Relaxed structures: amorphous Zn75Hf14Sn11 oxide

A learned potential made each cell by melting and quenching, and DFT then relaxed it at 0 K.

A cell of the glass, with its volume free (Hf6O55Sn5Zn33), relaxed in r2SCAN+rVV10:
99
Lattice="10.6148 0 0 0 10.6148 0 0 0 10.6148" pbc="T T T"
Zn 6.361 7.114 0.182
O 3.841 10.137 0.173
Zn 8.153 0.934 0.291
O 3.702 2.513 0.274
Zn 5.676 2.645 0.354
O 10.49 5.253 0.356
Zn 3.91 5.48 0.538
O 9.94 8.445 0.626
O 0.798 0.336 0.687
O 7.779 5.887 0.829
Zn 2.609 0.98 1.057
Zn 1.453 4.446 1.209
Zn 9.402 6.751 1.382
O 8.774 3.659 1.609
O 5.283 4.989 1.801
Zn 1.643 7.485 1.83
Zn 4.477 9.43 1.795
O 5.546 7.783 1.875
O 8.827 0.835 1.99
Zn 9.974 9.844 1.962
Zn 10.041 2.34 2.283
O 6.279 2.695 2.269
O 1.294 2.901 2.266
O 2.627 5.755 2.27
Hf 7.256 4.635 2.435
O 0.038 6.778 2.823
Zn 7.113 1.054 2.947
Zn 4.344 6.637 2.996
O 3.047 8.357 3.001
O 5.659 10.37 3.032
O 2.556 0.647 3.194
Zn 4.708 3.715 3.156
Zn 6.686 8.581 3.24
O 8.533 8.931 3.164
O 7.803 6.39 3.515
O 0.294 9.441 3.715
Zn 1.305 5.667 3.872
Zn 4.566 0.837 4.149
O 10.285 1.977 4.242
Sn 1.828 2.394 4.198
Sn 2.181 9.602 4.3
O 3.915 2.598 4.389
Hf 9.488 7.657 4.409
O 7.442 4.045 4.483
O 4.988 5.43 4.452
Zn 9.67 0.121 4.677
O 7.745 0.839 4.776
O 1.934 4.263 4.962
O 6.297 8.102 5.236
Sn 6.783 6.003 5.268
O 0.587 6.844 5.286
Hf 8.511 2.653 5.49
O 3.862 10.145 5.46
O 9.223 9.166 5.85
Zn 3.576 4.845 5.853
Zn 7.325 9.75 5.899
O 1.742 1.393 5.986
O 8.622 6.544 6.037
O 1.602 9.204 6.23
O 9.933 3.748 6.276
Zn 4.742 8.533 6.339
O 3.742 6.835 6.469
Zn 10.34 5.523 6.605
Zn 1.891 7.31 6.657
O 9.45 1.115 6.88
Zn 0.401 2.381 7.066
O 7.244 2.689 7.092
Sn 2.722 0.074 7.237
O 6.354 5.703 7.214
Zn 10.415 9.578 7.316
O 6.581 10.423 7.515
O 4.122 4.212 7.728
O 1.415 5.705 7.679
Zn 7.966 6.671 7.935
Zn 6.077 3.878 7.984
Zn 4.588 6.198 8.095
O 3.972 9.243 8.069
Sn 7.895 1.138 8.224
O 3.801 1.414 8.25
O 1.137 10.5 8.499
O 10.503 8.003 8.581
O 9.361 5.485 8.706
O 1.155 2.696 8.801
Zn 5.125 0.06 9.019
Hf 3.018 3.144 9.088
O 7.218 7.831 9.232
Hf 0.68 6.282 9.38
O 9.046 10.526 9.409
O 9.026 2.418 9.627
Zn 0.126 1.267 9.687
Zn 8.827 8.642 9.65
O 6.661 4.005 9.847
Zn 3.58 8.43 9.828
O 6.513 1.14 9.914
O 4.625 6.778 9.894
O 2.395 4.876 10.118
Zn 0.853 9.322 10.11
Hf 8.653 4.319 10.203
O 1.884 7.66 10.505

A cell of the glass, with its volume free (Hf6O55Sn5Zn33), relaxed in r2SCAN+rVV10:
99
Lattice="10.6174 0 0 0 10.6174 0 0 0 10.6174" pbc="T T T"
Hf 0.385 4.302 0.459
Zn 2.603 6.343 0.534
Zn 2.702 1.959 0.75
Zn 5.369 4.941 0.706
O 4.635 1.939 0.863
O 2.604 10.534 0.964
Sn 8.297 2.465 1.187
O 3.524 4.745 1.167
Zn 4.687 0.055 1.369
O 9.832 1.136 1.395
O 3.071 8.018 1.362
O 6.776 3.867 1.517
O 5.576 6.706 1.457
Zn 10.241 6.918 1.549
O 7.425 9.812 1.563
O 0.185 8.698 1.74
O 1.424 2.959 1.806
Zn 7.083 7.857 1.782
Zn 9.398 9.949 1.925
O 9.509 3.913 2.034
O 1.084 5.615 1.991
Zn 5.477 2.563 2.495
O 8.532 6.836 2.533
Sn 1.899 9.331 2.477
Zn 7.82 5.079 2.585
O 7.352 1.757 2.979
Zn 0.326 1.883 3.036
Hf 2.682 4.424 2.965
Zn 4.35 7.315 3.022
O 4.979 0.32 3.241
O 3.856 2.92 3.509
O 1.151 0.165 3.615
Sn 6.843 10.274 3.588
O 6.069 8.329 3.683
O 8.824 9.648 3.838
Zn 10.127 4.892 3.888
O 3.899 5.652 3.998
O 2.649 8.306 4.038
Zn 8.734 7.726 4.269
O 8.232 4.481 4.429
O 1.238 4.233 4.475
O 9.735 1.844 4.603
Zn 4.409 1.583 4.778
Hf 7.86 2.603 4.886
O 10.206 6.598 4.908
Zn 10.402 10.32 4.941
Zn 1.272 7.427 5.321
O 6.959 0.483 5.434
O 5.857 2.928 5.404
Zn 4.635 4.469 5.486
Zn 5.877 7.581 5.559
Zn 2.918 9.562 5.58
O 7.761 7.775 5.976
O 3.489 0.684 6.114
O 1.094 9.163 6.287
Sn 1.468 4.338 6.45
O 4.456 8.615 6.452
O 5.247 5.975 6.568
Zn 9.061 6.323 6.64
Zn 7.784 9.614 6.589
Zn 10.002 1.686 6.688
O 9.517 10.432 6.722
O 1.111 2.38 6.777
O 2.012 6.33 6.807
O 8.236 2.567 6.985
Zn 6.455 1.684 7.139
O 3.293 3.778 7.072
O 10.414 4.857 7.386
Zn 3.748 7.025 7.365
Zn 4.872 10.19 7.537
Hf 2.668 1.579 7.875
Zn 6.129 5.166 8.006
O 9.803 7.58 8.026
O 4.858 1.741 8.144
Hf 0.068 9.428 8.124
O 6.731 10.271 8.09
O 7.955 5.422 8.163
Zn 9.032 3.819 8.352
Zn 0.806 6.51 8.516
O 3.243 10.322 8.564
O 0.897 0.606 8.664
Zn 3.325 4.296 9.113
O 3.881 7.289 9.34
Zn 8.632 6.8 9.411
O 1.348 8.343 9.369
O 5.248 4.343 9.468
O 2.414 2.637 9.589
O 9.259 10.054 9.627
O 1.711 5.281 9.744
Zn 5.496 2.338 9.823
Zn 10.311 1.094 10.047
Hf 3.048 9.089 10.034
Sn 7.269 10.04 10.03
O 9.642 3.027 10.069
O 7.345 7.965 10.166
Zn 5.494 7.528 10.275
O 7.226 1.477 10.393
O 5.201 9.59 10.492
O 9.822 5.86 10.593

A cell of the glass, with its volume free (Hf6O55Sn5Zn33), relaxed in r2SCAN+rVV10:
99
Lattice="10.4797 0 0 0 10.4797 0 0 0 10.4797" pbc="T T T"
Zn 6.739 1.937 0.064
O 3.335 3.944 0.061
O 5.741 8.754 0.23
O 8.864 7.4 0.506
Zn 2.401 2.328 0.555
Zn 2.358 7.541 0.576
Hf 4.197 10.111 0.677
Zn 0.397 0.214 0.798
O 8.934 4.546 0.779
O 6.359 5.826 0.884
Hf 7.706 9.015 0.932
O 2.326 0.461 1.123
O 7.317 0.547 1.387
O 6.005 3.214 1.37
Sn 10.23 6.072 1.384
O 10.236 1.969 1.713
Zn 2.982 4.8 1.789
Zn 5.084 7.062 1.83
O 9.48 9.827 1.917
O 1.036 7.492 2.049
O 3.684 8.544 1.973
Hf 7.372 4.535 2.16
O 0.996 4.682 2.342
O 4.678 0.506 2.527
O 2.792 2.821 2.462
Zn 4.803 2.459 2.694
O 6.83 8.256 2.725
Sn 8.614 1.13 2.822
O 8.927 5.923 2.966
O 3.728 6.046 3.044
Zn 0.117 8.774 3.145
Zn 2.858 0.361 3.179
Hf 0.902 2.744 3.296
O 8.14 3.043 3.353
O 6.455 5.542 3.635
Zn 5.745 9.685 3.619
Zn 2.845 7.976 3.739
O 1.619 9.646 4.038
Zn 1.494 5.458 4.102
O 7.214 0.499 4.23
O 10.13 1.146 4.212
Sn 7.745 7.018 4.213
O 5.055 2.969 4.542
Zn 4.716 5.008 4.502
O 9.3 8.405 4.547
O 2.193 1.726 4.653
O 0.244 3.915 4.795
O 4.327 9.045 4.847
Zn 8.819 4.143 4.932
O 1.523 7.047 5.119
O 2.839 4.586 5.323
Zn 6.525 2.003 5.369
Zn 8.165 9.778 5.393
Hf 0.987 0.375 5.614
O 6.877 8.241 5.592
Zn 3.537 2.764 5.751
O 8.397 5.872 5.79
Zn 10.312 7.461 5.995
Zn 4.972 7.604 6
O 5.425 5.739 6.217
O 7.728 3.213 6.348
Zn 4.442 10.238 6.439
Zn 1.122 3.628 6.559
Zn 2.615 6.058 6.576
O 0.537 9.248 6.847
O 5.596 1.229 6.947
O 0.232 1.866 6.929
O 2.629 0.233 6.973
O 8.433 0.151 7.078
Hf 6.911 4.874 7.328
O 3.448 7.506 7.475
Zn 7.334 7.929 7.478
Zn 8.833 2.14 7.554
O 2.925 2.876 7.628
O 1.165 5.226 7.628
O 9.272 7.672 7.786
O 5.569 9.069 7.775
Zn 2.246 9.055 7.957
Sn 9.611 9.593 8.342
Zn 6.612 0.199 8.378
Zn 1.605 1.516 8.374
Zn 4.637 2.333 8.36
O 8.538 5.007 8.533
Zn 10.145 6.032 8.562
O 6.423 6.629 8.592
O 5.81 3.852 8.667
Sn 4.756 7.736 9.095
Zn 1.956 4.558 9.306
O 8.303 1.969 9.398
O 7.936 9.536 9.441
O 0.592 10.378 9.382
O 3.143 8.993 9.721
O 5.091 0.994 9.832
O 0.989 2.805 9.756
Zn 7.774 6.043 10.014
O 0.882 6.125 10.165
Zn 5.114 4.687 10.29
Zn 9.647 2.949 10.381
O 3.934 6.473 10.397

A cell of the glass, with its volume free (Hf7O55Sn4Zn33), relaxed in r2SCAN+rVV10:
99
Lattice="10.5373 0 0 0 10.5373 0 0 0 10.5373" pbc="T T T"
O 9.624 8.936 0.019
O 3.174 6.198 0.217
O 9.337 0.971 0.536
Zn 5.663 8.752 0.578
Zn 8.269 9.938 0.845
O 6.17 2.874 0.86
O 3.394 3.609 0.869
Zn 7.476 6.113 0.882
O 1.997 9.651 1.097
Zn 10.231 7.588 1.239
Sn 1.998 4.962 1.428
Zn 0.253 10.313 1.392
O 4.72 0.507 1.576
O 4.083 8.28 1.641
O 5.834 5.377 1.673
O 8.62 3.828 1.937
O 7.004 9.23 1.992
Zn 9.179 2.027 2.118
Zn 3.967 2.284 2.052
O 0.694 6.289 2.176
O 8.688 6.629 2.212
Zn 4.736 6.723 2.638
Hf 6.655 3.668 2.651
O 0.799 3.785 2.685
Sn 3.273 9.912 2.674
Zn 6.25 0.278 2.861
O 9.954 8.953 2.86
O 0.024 0.918 3.044
O 3.135 5.64 3.045
O 7.426 1.732 3.16
Hf 9.659 5.058 3.215
O 2.745 1.328 3.361
Zn 8.179 8.196 3.355
O 4.95 3.034 3.644
Zn 1.801 6.927 3.909
O 7.592 4.934 4.031
O 2.028 8.924 3.973
Hf 1.034 2.33 4.109
O 4.813 10.297 4.077
O 5.526 7.39 4.305
Zn 3.833 4.562 4.461
Hf 0.136 9.753 4.617
Zn 4.312 1.517 4.827
O 9.739 3.166 4.785
O 0.056 5.993 4.761
Zn 8.264 1.613 4.904
O 8.818 10.34 5.146
O 8.151 7.63 5.228
O 2.283 3.544 5.258
Sn 6.714 6.165 5.385
Zn 5.152 8.969 5.416
O 0.914 0.861 5.548
O 2.722 6.443 5.711
O 5.174 4.841 5.832
Zn 1.314 5.103 6.042
O 7.187 2.435 6.327
Zn 9.699 6.741 6.374
O 0.389 8.543 6.439
Zn 8.828 3.626 6.522
Zn 2.324 8.131 6.618
Zn 8.196 9.203 6.626
O 3.684 9.529 6.699
O 4.454 1.75 6.754
O 7.965 5.322 6.819
O 6.348 9.673 6.91
Zn 2.892 2.985 6.995
Zn 5.739 3.527 7.152
Zn 4.076 5.917 7.199
O 5.898 6.961 7.236
Zn 6.398 0.972 7.326
Zn 0.123 1.282 7.264
O 0.263 5.461 7.601
O 8.791 7.686 8.024
Zn 5.065 8.534 8.017
O 9.479 10.401 8.001
O 1.801 1.766 8.06
O 9.559 2.736 8.117
Hf 3.212 0.306 8.222
O 3.144 4.447 8.196
O 3.23 7.356 8.347
Hf 7.333 6.308 8.574
Sn 10.433 8.747 8.686
O 5.903 4.615 8.858
Zn 1.824 5.795 8.885
O 1.748 9.635 8.916
Zn 10.07 4.353 9.115
Zn 8.856 1.256 9.231
O 6.918 1.473 9.162
O 3.923 1.646 9.483
Zn 2.527 3.013 9.643
O 4.412 9.461 9.603
Zn 7.179 3.396 9.829
O 8.355 5.026 9.84
O 0.92 7.351 9.824
O 6.598 7.374 10.119
O 1.089 4.273 10.241
Hf 2.802 8.195 10.27
Zn 5.476 1.246 10.466
Zn 4.731 4.865 10.499

A cell of the glass, with its volume free (Hf6O55Sn5Zn33), relaxed in r2SCAN+rVV10:
99
Lattice="10.8319 0 0 0 10.8319 0 0 0 10.8319" pbc="T T T"
O 8.552 2.518 0.095
Zn 6.635 5.424 0.167
O 2.444 7.712 0.346
Hf 9.89 4.136 0.561
Zn 1.292 1.446 0.661
O 8.505 5.804 0.77
Zn 6.413 8.439 0.819
Zn 9.409 0.723 0.863
O 5.454 6.778 0.939
O 2.858 2.55 0.961
Zn 9.337 7.731 1.109
Hf 6.58 1.94 1.344
O 6.32 3.863 1.329
O 5.702 10.266 1.251
O 2.33 10.365 1.295
Sn 1.411 6.401 1.617
O 0.009 0.791 2.066
O 0.715 4.521 2.077
O 7.862 8.471 2.141
Zn 4.035 10.806 2.068
O 0.143 7.83 2.267
O 8.037 0.99 2.357
O 3.096 5.653 2.417
Zn 2.588 3.663 2.52
O 9.154 3.66 2.454
Zn 7.643 4.772 2.476
O 5.031 1.68 2.567
Zn 0.918 9.924 2.587
Zn 4.801 6.442 2.809
Zn 7.127 10.177 2.815
Zn 9.621 1.419 3.564
Zn 10.464 4.37 3.729
O 6.579 5.747 3.667
O 5.27 8.079 3.732
Zn 7.244 7.571 3.897
O 3.582 10.71 4.015
O 2.824 2.881 4.346
Zn 10.391 7.95 4.272
O 0.57 9.574 4.387
Sn 4.433 1.713 4.474
O 0.141 6.052 4.636
O 6.515 10.538 4.602
O 10.639 2.717 4.667
O 8.635 8.356 4.946
O 6.046 2.694 5.085
Zn 6.614 4.502 5.119
Hf 4.895 9.385 5.149
O 8.897 0.764 5.286
Zn 1.952 10.22 5.451
Zn 1.423 2.355 5.645
Hf 8.033 9.982 6.047
Zn 9.228 2.521 6.07
O 8.395 4.277 6.128
O 3.187 8.886 6.075
O 4.537 0.766 6.33
Sn 0.979 5.536 6.322
O 2.888 5.782 6.542
O 6.252 8.823 6.525
Zn 6.326 1.587 6.647
O 1.615 0.77 6.823
O 5.798 5.204 6.76
O 0.93 3.716 7.031
O 9.581 9.705 7.515
O 7.275 0.249 7.695
Zn 3.304 1.105 7.827
Hf 7.547 4.848 7.851
Hf 4.16 5.167 7.903
O 0.103 6.42 7.85
Zn 3.444 8.608 7.872
Zn 0.077 0.353 8.041
O 9.686 1.884 7.955
Zn 10.663 8.308 8.026
O 6.928 2.842 8.096
Zn 6.257 7.778 8.117
O 7.896 6.78 8.219
O 3.672 3.02 8.452
Zn 10.7 3.43 8.585
O 4.456 7.134 8.572
O 1.658 8.413 8.712
Sn 8.059 1.532 9.128
O 9.136 4.484 9.242
Zn 8.396 9.219 9.242
O 3.68 10.291 9.174
O 5.86 4.878 9.339
Zn 5.353 2.98 9.401
Zn 1.425 6.52 9.393
Zn 9.358 6.406 9.526
O 2.931 5.32 9.65
O 6.544 8.863 9.734
O 0.853 0.232 9.862
Zn 5.467 10.433 10.008
O 9.819 8.186 10.076
O 6.083 1.451 10.25
Zn 2.511 3.525 10.2
O 8.599 10.82 10.219
Sn 2.08 9.58 10.303
O 0.532 3.089 10.379
Zn 4.063 6.743 10.509
O 0.27 5.865 10.819
